Relaxed point defects in PdIn (Pm-3m)

Each is one defect in a periodic cell, named by the atoms that it adds and removes. Nearby atoms may have rearranged, and its site needn't be the most stable one. Unless it was free, the lattice is the bulk crystal's, which may come from another functional.

One In vacancy (In26Pd27), relaxed in r2SCAN:
53
Lattice="9.8018 0 0 0 9.8018 0 0 0 9.8018" pbc="T T T"
Pd 6.512 0.04 0.04
Pd 0.04 6.512 0.04
Pd 6.545 3.124 0.103
Pd 3.125 6.545 0.103
In 8.462 1.543 1.542
In 1.543 8.462 1.542
Pd 1.613 1.612 1.612
In 4.669 1.641 1.641
In 1.641 4.669 1.641
In 4.904 4.904 1.57
In 8.132 4.901 1.631
In 4.901 8.132 1.631
In 8.178 8.178 1.614
Pd 6.545 0.103 3.124
Pd 0.103 6.545 3.124
Pd 6.497 3.232 3.232
Pd 3.232 6.497 3.232
Pd 9.673 3.317 3.317
Pd 6.498 6.498 3.259
Pd 3.317 9.673 3.317
Pd 3.389 3.389 3.388
Pd 9.708 9.708 3.382
In 1.641 1.641 4.669
In 4.904 1.57 4.904
In 8.132 1.631 4.901
In 1.57 4.904 4.904
In 4.933 4.932 4.932
In 8.189 4.919 4.919
In 1.631 8.132 4.901
In 8.131 8.131 4.888
In 4.919 8.189 4.919
Pd 0.04 0.04 6.512
Pd 3.125 0.103 6.545
Pd 0.103 3.124 6.545
Pd 3.232 3.232 6.496
Pd 6.498 3.259 6.498
Pd 3.26 6.498 6.498
Pd 6.554 6.554 6.554
Pd 9.766 6.589 6.589
Pd 6.59 9.765 6.589
In 4.901 1.631 8.132
In 1.631 4.901 8.132
In 8.131 4.888 8.131
In 4.888 8.131 8.131
In 8.178 1.615 8.178
In 4.919 4.919 8.189
In 1.615 8.178 8.178
In 8.256 8.256 8.256
In 1.543 1.543 8.461
Pd 3.317 3.317 9.672
Pd 9.708 3.382 9.708
Pd 3.382 9.708 9.708
Pd 6.59 6.589 9.765
